Relaxed point defects in Sn4B2O11 (P2)

Each is one defect in a periodic cell, named by the atoms that it adds and removes. Nearby atoms may have rearranged, and its site needn't be the most stable one. Unless it was free, the lattice is the bulk crystal's, which may come from another functional.

One Sn vacancy (B24O132Sn47, charge -1, atomic moments summing to 2.5 μB), loosely relaxed in r2SCAN:
203
Lattice="6.7198 -6.4299 0.0024 6.7198 6.4299 0.0024 -0.8127 0 27.1319" pbc="T T T"
O 5.079 -3.221 0.352
O 5.08 -0.007 0.363
O 11.8 -0.014 0.352
O 5.08 3.196 0.361
O 3.023 -1.621 1.646
O 9.745 -1.62 1.647
O 9.742 1.594 1.647
Sn 5.078 -4.831 1.656
O 7.135 -4.834 1.661
Sn 8.441 -3.224 1.698
Sn 5.079 -1.615 1.68
O 7.133 -1.62 1.66
Sn 1.721 -0.015 1.696
Sn 8.439 -0.015 1.698
O 3.022 1.595 1.655
Sn 5.08 1.594 1.698
O 7.135 1.595 1.671
Sn 8.439 3.203 1.699
Sn 5.079 4.811 1.673
O 7.133 4.811 1.659
O 5.07 -3.234 2.958
O 5.068 -0.021 2.981
O 11.791 0 2.957
O 5.069 3.216 2.972
O 8.44 -3.219 3.733
O 1.721 -0.01 3.731
O 8.464 -0.014 3.732
O 8.465 3.215 3.734
O 6.392 1.6 4.916
O 6.388 -4.83 5.006
Sn 5.083 -3.223 5.021
O 3.771 -1.629 5.002
O 6.393 -1.632 4.969
O 10.489 -1.597 4.994
Sn 11.8 -0.006 5.023
Sn 1.729 1.601 5.032
O 3.77 1.599 4.965
Sn 8.431 1.603 5.032
O 10.494 1.601 5.038
O 6.395 4.838 4.958
Sn 1.721 -1.61 5.058
Sn 8.442 -1.615 5.061
Sn 5.087 0.002 5.076
Sn 5.086 3.201 5.051
O 8.387 0.013 6.341
O 8.38 3.197 6.346
O 8.453 -3.24 6.352
O 1.73 0.012 6.353
O 5.132 3.211 7.023
O 5.129 -3.192 7.071
O 5.115 0.009 7.058
O 11.849 -0.018 7.078
O 9.767 -1.607 8.228
Sn 5.106 -4.81 8.311
O 3.044 -1.622 8.26
Sn 5.1 -1.504 8.314
O 9.786 1.611 8.266
Sn 5.09 4.719 8.288
O 7.151 -4.819 8.382
Sn 8.467 -3.193 8.428
O 7.156 -1.598 8.396
Sn 1.738 -0.024 8.435
Sn 8.505 -0.016 8.414
O 3.1 1.591 8.43
Sn 8.484 3.225 8.419
O 7.143 4.815 8.407
O 7.128 1.593 8.53
O 5.053 -3.216 9.69
O 11.741 0.062 9.703
O 4.863 3.51 9.85
O 4.9 -0.47 10.011
O 8.718 -3.379 10.402
O 1.978 -0.124 10.418
O 8.693 -0.115 10.411
O 8.615 3.019 10.414
B 5.431 -2.914 10.992
B 5.322 0.24 11.047
B 12.133 0.301 11.008
O 6.603 0.775 11.111
B 5.331 3.66 11.088
O 6.659 -5.606 11.24
O 6.692 -2.44 11.24
O 6.646 4.072 11.271
B 7.931 -3.046 11.422
B 1.186 0.222 11.426
B 7.845 0.202 11.382
B 7.86 3.415 11.436
O 4.553 -3.044 12.034
O 11.269 0.125 12.049
O 4.496 0.455 12.135
O 4.518 3.506 12.172
O 8.325 -3.274 12.738
O 1.577 -0.009 12.743
O 8.2 0.002 12.712
O 8.274 3.197 12.747
B 4.979 -3.221 13.327
B 11.695 -0.042 13.342
B 4.896 0.134 13.387
B 4.959 3.231 13.42
O 6.172 -3.879 13.55
O 6.061 -0.607 13.558
O 6.151 2.544 13.594
O 6.173 5.738 13.567
B 7.376 -0.281 13.749
B 7.484 -3.544 13.76
B 0.757 -0.318 13.768
B 7.457 2.908 13.786
O 4.222 -2.842 14.391
O 10.941 0.356 14.399
O 4.159 0.478 14.477
O 4.215 3.598 14.492
O 7.882 -0.285 15.042
O 7.949 -3.534 15.068
O 1.229 -0.312 15.073
O 7.945 2.927 15.083
B 4.693 -2.857 15.69
B 11.411 0.345 15.7
B 4.653 0.4 15.756
B 4.698 3.576 15.774
O 6.007 -5.639 15.916
O 6.012 -2.419 15.911
O 5.98 0.819 15.97
O 6.016 4.022 15.975
B 7.179 -3.098 16.091
B 0.456 0.116 16.098
B 7.147 0.132 16.101
B 7.187 3.344 16.123
O 3.935 -3.295 16.697
O 10.654 -0.098 16.704
O 3.912 -0.085 16.751
O 3.945 3.113 16.768
O 7.635 -3.242 17.416
O 0.911 -0.027 17.423
O 7.642 -0.026 17.41
O 7.66 3.188 17.437
O 5.531 -4.833 18.708
Sn 4.191 -3.227 18.676
O 5.532 -1.619 18.716
Sn 4.191 -0.013 18.719
Sn 10.912 -0.015 18.685
O 5.535 1.594 18.747
Sn 4.193 3.199 18.734
O 5.533 4.812 18.736
Sn 7.572 -4.85 18.802
Sn 7.573 -1.636 18.794
Sn 7.575 1.576 18.807
O 9.603 1.588 18.838
Sn 7.574 4.796 18.814
O 2.881 -1.628 18.859
O 9.6 -1.623 18.852
O 2.878 1.589 18.872
O 7.542 -3.239 20.057
O 0.823 -0.022 20.061
O 7.546 -0.031 20.059
O 7.544 3.186 20.066
O 4.256 -3.234 20.759
O 4.255 -0.018 20.784
O 10.973 -0.021 20.766
O 4.253 3.195 20.79
O 6.291 -4.839 22.105
Sn 7.589 -3.232 22.125
O 2.17 -1.626 22.075
Sn 4.231 -1.633 22.07
O 6.29 -1.627 22.108
O 8.892 -1.626 22.079
Sn 10.951 -1.622 22.079
Sn 0.869 -0.017 22.125
Sn 7.588 -0.02 22.127
O 2.172 1.59 22.081
Sn 4.232 1.585 22.092
O 6.291 1.587 22.113
O 8.889 1.588 22.074
Sn 10.95 1.588 22.06
Sn 7.587 3.197 22.13
O 6.291 4.806 22.109
O 4.225 -3.238 23.375
O 4.226 -0.026 23.385
O 10.947 -0.013 23.378
O 4.227 3.2 23.387
O 7.611 -3.231 24.163
O 0.891 -0.016 24.162
O 7.614 -0.017 24.164
O 7.613 3.201 24.165
O 5.556 -4.836 25.422
Sn 4.25 -3.229 25.438
O 2.944 -1.622 25.438
O 5.555 -1.622 25.423
O 9.664 -1.621 25.44
Sn 4.25 -0.014 25.447
Sn 10.971 -0.014 25.439
O 2.944 1.593 25.437
O 5.556 1.592 25.423
O 9.664 1.594 25.44
Sn 4.251 3.2 25.447
O 5.555 4.808 25.424
Sn 7.61 -4.837 25.478
Sn 7.609 -1.623 25.479
Sn 7.609 1.593 25.477
Sn 7.609 4.809 25.48
O 7.61 -3.23 26.765
O 0.889 -0.013 26.764
O 7.606 -0.013 26.765
O 7.606 3.2 26.766

One interstitial O atom (B24O133Sn48, charge -2), loosely relaxed in r2SCAN:
205
Lattice="6.7198 -6.4299 0.0024 6.7198 6.4299 0.0024 -0.8127 0 27.1319" pbc="T T T"
O 5.065 -3.163 0.361
O 5.065 0.042 0.36
O 11.785 0.055 0.358
O 5.067 3.26 0.355
O 3.005 -1.553 1.649
O 9.727 -1.553 1.644
O 3.006 1.661 1.643
O 9.725 1.662 1.646
Sn 5.06 -4.764 1.688
O 7.116 -4.768 1.66
Sn 8.422 -3.161 1.718
Sn 5.06 -1.558 1.699
O 7.116 -1.554 1.662
Sn 1.702 0.055 1.713
Sn 8.422 0.054 1.716
Sn 5.06 1.653 1.68
O 7.115 1.661 1.658
Sn 8.421 3.269 1.713
Sn 5.061 4.876 1.67
O 7.115 4.877 1.66
O 5.051 -3.164 2.981
O 5.051 0.059 2.976
O 11.77 0.053 2.962
O 5.052 3.271 2.955
O 8.454 -3.156 3.747
O 1.719 0.068 3.746
O 8.449 0.065 3.746
O 8.434 3.276 3.745
O 6.376 -1.541 4.938
O 6.373 -4.757 4.971
O 3.767 -1.541 4.996
O 10.492 -1.539 5.021
Sn 11.795 0.071 5.033
O 3.773 1.674 5.025
O 6.372 1.676 4.974
O 10.491 1.676 5.024
Sn 5.076 3.281 5.019
O 6.371 4.891 4.966
Sn 5.08 -3.141 5.077
Sn 1.713 -1.538 5.084
Sn 8.425 -1.546 5.094
Sn 5.079 0.059 5.066
Sn 1.711 1.674 5.101
Sn 8.431 1.676 5.095
O 8.393 0.066 6.346
O 8.387 -3.149 6.358
O 1.67 0.06 6.361
O 8.387 3.293 6.354
O 5.148 -3.101 7.096
O 5.138 0.046 7.087
O 11.877 0.089 7.075
O 5.147 3.305 7.06
O 3.055 -1.54 8.234
O 9.792 -1.54 8.205
O 3.041 1.704 8.173
O 9.767 1.659 8.172
O 7.162 -1.54 8.329
Sn 5.089 1.694 8.329
Sn 5.094 4.912 8.344
O 7.146 -4.773 8.431
Sn 5.086 -4.718 8.366
O 7.144 1.696 8.376
Sn 8.476 -3.138 8.492
Sn 1.789 0.075 8.483
Sn 8.478 0.069 8.461
Sn 8.502 3.281 8.465
O 7.14 4.902 8.465
Sn 5.105 -1.505 8.55
O 4.822 -3.213 9.683
O 11.59 0.073 9.708
O 4.831 0.247 9.664
O 5.01 3.317 9.706
O 8.913 -3.148 10.44
O 2.173 -0.076 10.445
O 8.756 -0.064 10.42
O 8.785 3.07 10.428
O 5.865 -1.441 10.737
O 6.694 -3.607 11.045
B 5.51 -2.823 11.001
B 5.464 -0.067 10.999
B 12.094 0.125 11.018
B 5.444 3.389 11.037
O -0.028 0.208 11.122
O 6.644 0.783 11.158
O 6.703 3.83 11.267
B 7.973 -3.334 11.384
B 1.275 -0.055 11.424
B 7.869 0.197 11.389
B 7.96 3.264 11.445
O 4.618 -2.984 12.116
O 4.545 0.143 12.087
O 11.247 0.097 12.084
O 4.573 3.211 12.063
O 8.335 -3.324 12.748
O 8.242 -0.094 12.717
O 1.623 -0.254 12.758
O 8.346 2.992 12.756
B 5.007 -3.325 13.339
B 4.939 -0.135 13.325
B 4.998 3.022 13.347
B 11.689 -0.121 13.359
O 6.192 -4.021 13.612
O 6.135 -0.817 13.591
O 6.197 2.396 13.601
O 6.16 5.647 13.58
B 7.427 -0.401 13.738
B 7.489 -3.618 13.757
B 0.752 -0.447 13.769
B 7.503 2.753 13.778
O 4.222 -3.039 14.438
O 4.192 0.233 14.427
O 10.925 0.242 14.424
O 4.235 3.424 14.403
O 7.961 -3.544 15.078
O 1.208 -0.361 15.084
O 7.919 -0.341 15.056
O 7.962 2.839 15.094
B 4.673 -2.958 15.715
B 4.655 0.277 15.704
B 11.383 0.291 15.715
B 4.691 3.489 15.695
O 6.002 3.946 15.926
O 5.976 -5.702 15.955
O 5.983 -2.505 15.971
O 5.968 0.726 15.959
B 7.187 -3.115 16.092
B 0.447 0.096 16.099
B 7.166 0.099 16.08
B 7.189 3.308 16.095
O 3.883 -3.303 16.744
O 3.877 -0.09 16.735
O 10.602 -0.079 16.733
O 3.911 3.131 16.719
O 7.68 -3.217 17.424
O 0.937 0 17.424
O 7.665 -0.001 17.411
O 7.658 3.217 17.428
O 5.541 -4.807 18.724
Sn 4.197 -3.203 18.694
O 5.54 -1.591 18.726
Sn 4.197 0.012 18.686
Sn 10.916 0.015 18.692
O 5.54 1.624 18.721
Sn 4.198 3.226 18.682
O 5.54 4.84 18.714
Sn 7.585 -4.817 18.794
Sn 7.585 -1.605 18.782
Sn 7.584 1.606 18.787
Sn 7.584 4.825 18.799
O 2.888 -1.599 18.89
O 9.612 -1.6 18.876
O 2.89 1.618 18.876
O 9.607 1.613 18.887
O 7.546 -3.205 20.062
O 0.825 0.008 20.062
O 7.547 0.003 20.058
O 7.543 3.217 20.062
O 4.268 -3.194 20.776
O 4.267 0.02 20.772
O 10.988 0.02 20.775
O 4.268 3.237 20.769
O 6.296 -4.803 22.119
Sn 7.593 -3.195 22.123
O 2.176 -1.588 22.082
Sn 4.236 -1.582 22.068
O 6.296 -1.587 22.119
O 8.897 -1.588 22.084
Sn 10.957 -1.585 22.066
Sn 0.874 0.019 22.123
Sn 7.594 0.018 22.121
O 2.176 1.628 22.081
Sn 4.236 1.632 22.062
O 6.297 1.626 22.117
O 8.896 1.626 22.084
Sn 10.956 1.632 22.07
Sn 7.594 3.233 22.123
O 6.297 4.842 22.117
O 4.227 -3.189 23.381
O 4.226 0.029 23.381
O 10.948 0.025 23.382
O 4.228 3.24 23.379
O 7.612 -3.182 24.167
O 0.89 0.034 24.166
O 7.611 0.033 24.167
O 7.608 3.248 24.167
O 5.548 -4.785 25.426
Sn 4.243 -3.176 25.443
O 2.937 -1.572 25.436
O 5.55 -1.57 25.425
O 9.658 -1.571 25.44
Sn 4.243 0.034 25.443
Sn 10.963 0.036 25.442
O 2.94 1.643 25.438
O 5.548 1.644 25.426
O 9.659 1.645 25.438
Sn 4.243 3.253 25.44
O 5.55 4.86 25.426
Sn 7.604 -4.784 25.484
Sn 0.884 -1.571 25.481
Sn 7.604 -1.571 25.482
Sn 7.604 1.644 25.482
O 7.6 -3.174 26.772
O 0.879 0.041 26.769
O 7.6 0.041 26.771
O 7.6 3.255 26.77

One interstitial O atom (B24O133Sn48, charge -1, atomic moments summing to 0.9 μB), loosely relaxed in r2SCAN:
205
Lattice="6.7198 -6.4299 0.0024 6.7198 6.4299 0.0024 -0.8127 0 27.1319" pbc="T T T"
O 5.053 -3.171 0.355
O 5.054 0.045 0.354
O 11.772 0.045 0.357
O 5.053 3.26 0.353
Sn 5.047 -4.777 1.67
O 7.103 -4.774 1.672
Sn 8.409 -3.166 1.706
O 2.992 -1.557 1.655
Sn 5.047 -1.561 1.666
O 7.104 -1.558 1.669
O 9.712 -1.558 1.657
Sn 1.69 0.052 1.707
Sn 8.409 0.052 1.705
O 2.994 1.657 1.656
Sn 5.047 1.656 1.667
O 7.102 1.658 1.671
O 9.714 1.658 1.659
Sn 8.41 3.265 1.709
Sn 5.047 4.869 1.666
O 7.104 4.873 1.671
O 5.039 -3.165 2.957
O 11.758 0.046 2.963
O 5.039 0.051 2.957
O 5.04 3.268 2.961
O 8.437 -3.16 3.745
O 1.712 0.053 3.75
O 8.435 0.057 3.742
O 8.429 3.28 3.749
O 6.366 -4.764 4.97
Sn 5.069 -3.155 5.016
O 3.76 -1.548 5.019
O 6.365 -1.547 4.962
O 10.484 -1.546 5.043
Sn 5.067 0.06 5.017
Sn 11.787 0.067 5.024
O 3.761 1.67 5.025
O 6.364 1.669 4.973
O 10.479 1.669 5.024
Sn 5.068 3.273 5.019
O 6.36 4.885 4.995
Sn 8.418 -1.55 5.072
Sn 1.703 -1.545 5.09
Sn 1.701 1.662 5.078
Sn 8.42 1.673 5.071
O 8.388 -3.159 6.348
O 8.387 0.065 6.338
O 1.66 0.064 6.37
O 8.37 3.275 6.362
O 5.133 -3.141 7.053
O 5.119 0.069 7.051
O 11.862 0.087 7.079
O 5.137 3.279 7.075
O 3.035 -1.546 8.211
O 9.78 -1.545 8.224
O 3.044 1.689 8.238
O 9.76 1.66 8.205
O 7.149 -1.54 8.328
Sn 5.085 4.9 8.33
O 7.134 -4.769 8.447
Sn 5.074 -4.724 8.37
Sn 8.467 -3.144 8.441
Sn 5.085 -1.529 8.37
Sn 8.472 0.061 8.422
Sn 5.079 1.668 8.356
O 7.133 1.677 8.431
Sn 1.768 0.066 8.481
Sn 8.482 3.276 8.461
O 7.127 4.892 8.476
O 4.913 -3.124 9.655
O 4.977 0.098 9.651
O 11.56 0.081 9.704
O 4.956 3.295 9.711
O 8.771 -3.091 10.425
O 8.748 -0.062 10.415
O 2.225 0.006 10.44
O 8.822 3.106 10.424
O 6.091 -1.503 10.941
B 5.544 -2.816 11.003
B 5.564 -0.19 10.995
O -0.004 -0.009 11.016
B 12.115 0.105 10.998
B 5.416 3.365 11.037
O 6.639 -3.782 11.102
O 6.708 0.762 11.189
O 6.695 3.73 11.231
B 7.916 -3.365 11.414
B 1.305 -0.069 11.402
B 7.975 3.25 11.437
B 7.939 0.154 11.452
O 4.614 -2.996 12.091
O 4.648 0.131 12.072
O 11.298 0.194 12.08
O 4.545 3.232 12.07
O 1.639 -0.187 12.745
O 8.289 -3.303 12.752
O 8.308 -0.113 12.756
O 8.359 3.003 12.751
B 4.981 -3.288 13.346
B 5.006 -0.125 13.348
B 11.723 -0.059 13.36
B 4.992 3.053 13.355
O 6.16 -3.986 13.636
O 6.194 -0.794 13.634
O 6.2 2.427 13.576
O 6.183 5.685 13.563
B 7.458 -3.594 13.787
B 0.774 -0.403 13.764
B 7.488 -0.401 13.795
B 7.506 2.786 13.777
O 4.207 -2.943 14.424
O 4.236 0.268 14.408
O 10.951 0.293 14.418
O 4.236 3.455 14.408
O 7.949 -3.517 15.086
O 1.23 -0.322 15.072
O 7.972 -0.325 15.097
O 7.96 2.872 15.087
B 4.667 -2.911 15.713
B 4.69 0.302 15.703
B 11.405 0.318 15.718
B 4.696 3.516 15.705
O 5.999 -5.674 15.947
O 6.004 0.753 15.938
O 6.007 3.976 15.917
O 5.981 -2.464 15.959
B 7.173 -3.093 16.11
B 0.465 0.116 16.1
B 7.191 0.115 16.11
B 7.188 3.326 16.1
O 3.893 -3.301 16.731
O 3.912 -0.079 16.72
O 10.626 -0.074 16.726
O 3.921 3.141 16.722
O 7.658 -3.209 17.431
O 0.946 0.002 17.421
O 7.658 0.004 17.436
O 7.649 3.217 17.427
O 5.538 -4.807 18.718
Sn 4.195 -3.202 18.691
O 5.538 -1.59 18.723
Sn 4.195 0.012 18.685
Sn 10.913 0.013 18.693
O 5.538 1.624 18.718
Sn 4.196 3.228 18.69
O 5.538 4.841 18.712
Sn 7.581 -4.817 18.801
Sn 7.581 -1.604 18.808
Sn 7.581 1.612 18.807
Sn 7.581 4.827 18.802
O 2.886 -1.597 18.867
O 9.608 -1.6 18.869
O 2.887 1.617 18.862
O 9.606 1.615 18.875
O 7.545 -3.21 20.068
O 0.823 0.008 20.06
O 7.544 0.006 20.069
O 7.542 3.223 20.065
O 4.26 -3.196 20.77
O 4.259 0.021 20.768
O 10.98 0.019 20.773
O 4.26 3.236 20.769
O 6.288 -4.804 22.119
Sn 7.587 -3.197 22.129
O 2.169 -1.588 22.082
Sn 4.229 -1.584 22.061
O 6.288 -1.589 22.118
O 8.89 -1.589 22.086
Sn 10.949 -1.585 22.067
Sn 0.867 0.019 22.123
Sn 7.587 0.017 22.129
O 2.17 1.626 22.083
Sn 4.229 1.63 22.062
O 6.289 1.626 22.118
O 8.889 1.627 22.086
Sn 10.948 1.63 22.066
Sn 7.586 3.234 22.127
O 6.289 4.841 22.119
O 4.22 -3.19 23.378
O 4.221 0.024 23.378
O 10.94 0.025 23.381
O 4.22 3.239 23.378
O 7.603 -3.185 24.17
O 0.883 0.03 24.166
O 7.602 0.032 24.17
O 7.602 3.246 24.169
O 5.542 -4.787 25.433
Sn 4.236 -3.18 25.435
O 2.931 -1.574 25.442
O 5.542 -1.573 25.433
O 9.651 -1.572 25.444
Sn 4.236 0.034 25.435
Sn 10.956 0.037 25.437
O 2.932 1.641 25.442
O 5.541 1.643 25.433
O 9.65 1.643 25.444
Sn 4.236 3.25 25.434
O 5.541 4.859 25.432
Sn 7.597 -4.79 25.48
Sn 7.597 -1.574 25.478
Sn 7.596 1.642 25.479
Sn 7.597 4.856 25.479
O 7.591 -3.178 26.772
O 0.87 0.036 26.771
O 7.591 0.038 26.771
O 7.59 3.253 26.773

One interstitial B atom (B25O132Sn48, charge +3), loosely relaxed in r2SCAN:
205
Lattice="6.7198 -6.4299 0.0024 6.7198 6.4299 0.0024 -0.8127 0 27.1319" pbc="T T T"
O 5.064 -3.183 0.354
O 5.059 0.027 0.359
O 11.768 0.031 0.365
O 5.045 3.25 0.362
Sn 5.047 -4.787 1.622
Sn 5.049 -1.578 1.621
Sn 5.046 1.644 1.615
Sn 5.045 4.857 1.626
O 7.103 -4.786 1.739
Sn 8.405 -3.177 1.655
O 2.991 -1.566 1.73
O 7.106 -1.564 1.747
O 9.708 -1.564 1.741
Sn 1.686 0.04 1.669
Sn 8.406 0.051 1.661
O 2.992 1.644 1.729
O 7.098 1.652 1.735
O 9.71 1.654 1.732
Sn 8.403 3.26 1.682
O 7.1 4.867 1.739
O 5.042 -3.179 2.962
O 11.76 0.037 2.971
O 5.04 0.051 2.957
O 5.046 3.253 2.975
O 8.438 -3.185 3.743
O 1.708 0.028 3.779
O 8.412 0.088 3.76
O 8.39 3.277 3.79
Sn 5.055 0.039 4.941
Sn 5.063 -3.16 4.961
O 6.366 -1.556 5.034
Sn 8.413 -1.546 4.955
Sn 11.768 0.063 4.965
Sn 1.698 1.642 5.011
Sn 5.061 3.287 4.968
O 6.36 -4.773 5.083
Sn 1.698 -1.555 5.09
O 3.755 -1.561 5.093
O 10.472 -1.556 5.114
Sn 8.413 1.678 5.057
O 10.472 1.672 5.117
O 6.349 4.885 5.144
O 3.771 1.674 5.167
O 6.341 1.672 5.164
O 8.4 -3.139 6.309
O 8.398 0.024 6.366
O 1.681 0.083 6.424
O 8.379 3.27 6.427
O 5.097 -0.016 7.031
O 5.141 -3.138 7.078
O 11.757 0.096 7.078
O 5.083 3.351 7.221
Sn 5.052 1.595 8.146
Sn 5.019 -4.714 8.302
Sn 8.321 -3.207 8.262
Sn 5.052 -1.552 8.343
O 3.05 -1.546 8.308
O 9.699 1.619 8.341
Sn 5.183 5.007 8.335
Sn 8.352 0.106 8.359
O 3.059 1.751 8.384
O 7.099 -4.76 8.497
O 9.707 -1.594 8.523
O 7.111 -1.536 8.477
Sn 1.784 0.072 8.476
O 7.058 1.697 8.455
Sn 8.468 3.293 8.463
O 7.149 4.917 8.541
O 4.906 -3.129 9.7
O 5.096 0.138 9.663
O 11.744 0.232 9.697
B 9.69 -1.772 10.041
O 4.396 4.244 10.162
O 8.836 -2.903 10.384
O 9.08 -0.493 10.444
O 2.166 -0.001 10.428
O 8.67 3.088 10.421
B 5.35 -3.045 11.029
B 5.652 0.204 10.965
B 12.227 0.293 11.029
O 7.02 0.396 11.021
O 6.434 3.539 10.971
O 6.653 -2.625 11.143
O 6.778 -5.72 11.2
B 5.122 3.66 11.232
B 7.752 3.224 11.381
B 7.905 -3.042 11.467
B 8.185 -0.162 11.488
B 1.329 0.166 11.458
O 4.522 -3.288 12.043
O 11.38 -0.03 12.026
O 4.814 0.11 12.002
O 4.352 3.291 12.243
O 8.314 -3.468 12.665
O 1.691 -0.137 12.741
O 8.123 3.091 12.689
O 8.52 -0.434 12.753
B 11.815 -0.213 13.347
B 5.154 -0.14 13.333
B 4.97 -3.43 13.36
O 6.191 -4.057 13.5
O 6.337 -0.831 13.503
B 4.864 3.011 13.503
O 6.294 5.547 13.476
O 6.07 2.359 13.557
B 7.472 -3.68 13.764
B 0.856 -0.451 13.774
B 7.623 -0.507 13.82
B 7.351 2.815 13.781
O 4.341 0.212 14.335
O 4.23 -2.991 14.376
O 11.048 0.198 14.362
O 4.152 3.452 14.53
O 7.957 -3.536 15.021
O 7.874 2.92 15.033
O 1.285 -0.364 15.065
O 8.058 -0.321 15.083
B 4.698 -2.922 15.697
B 4.757 0.276 15.676
B 11.481 0.278 15.695
O 6.013 -2.457 15.844
B 4.653 3.527 15.822
O 6.066 -5.667 15.856
O 6.069 0.736 15.859
O 5.966 3.992 15.944
B 7.182 -3.114 16.084
B 0.511 0.094 16.095
B 7.245 0.108 16.111
B 7.148 3.335 16.118
O 3.931 -3.314 16.692
O 3.959 -0.079 16.663
O 10.697 -0.105 16.685
O 3.885 3.12 16.803
O 7.642 -3.239 17.383
O 0.949 -0.026 17.404
O 7.683 -0.016 17.414
O 7.653 3.196 17.402
O 5.543 -4.827 18.667
Sn 4.199 -3.221 18.678
O 5.544 -1.609 18.656
Sn 4.199 -0.004 18.665
Sn 10.918 -0.007 18.684
O 5.544 1.604 18.682
O 5.543 4.82 18.705
Sn 7.582 -4.842 18.8
O 2.893 -1.617 18.811
Sn 7.582 -1.624 18.805
Sn 7.583 1.594 18.816
O 9.611 1.595 18.822
Sn 4.197 3.212 18.757
Sn 7.584 4.806 18.813
O 9.606 -1.609 18.851
O 2.888 1.586 18.856
O 7.544 -3.23 20.046
O 0.822 -0.012 20.052
O 7.538 -0.014 20.056
O 7.549 3.203 20.058
O 4.272 -3.216 20.743
O 4.276 -0.001 20.745
O 10.989 -0.001 20.757
O 4.27 3.212 20.785
Sn 4.241 -1.605 22.033
Sn 10.96 1.611 22.044
O 6.296 -4.821 22.112
Sn 7.595 -3.217 22.117
O 2.179 -1.606 22.077
O 6.298 -1.608 22.111
O 8.896 -1.607 22.084
Sn 10.957 -1.597 22.064
Sn 0.875 0.002 22.117
Sn 7.593 0.003 22.119
O 2.18 1.607 22.082
Sn 4.238 1.597 22.059
O 6.295 1.61 22.117
O 8.898 1.611 22.082
Sn 7.594 3.217 22.126
O 6.296 4.825 22.12
O 4.227 -3.206 23.361
O 4.228 -0.004 23.371
O 10.946 0.012 23.375
O 4.226 3.219 23.376
O 7.608 -3.2 24.17
O 0.889 0.013 24.17
O 7.606 0.02 24.171
O 7.608 3.234 24.176
Sn 4.241 -3.198 25.4
Sn 7.599 -1.586 25.449
Sn 4.241 0.021 25.407
Sn 10.959 0.024 25.411
Sn 4.239 3.234 25.408
O 5.547 -4.803 25.463
Sn 7.6 -4.804 25.454
O 2.939 -1.589 25.479
O 5.545 -1.589 25.461
O 9.656 -1.586 25.474
O 2.935 1.625 25.482
O 5.545 1.629 25.471
Sn 7.599 1.63 25.459
O 9.654 1.628 25.481
O 5.542 4.844 25.469
Sn 7.6 4.842 25.464
O 7.593 -3.188 26.772
O 0.872 0.025 26.777
O 7.592 0.023 26.775
O 7.59 3.24 26.785
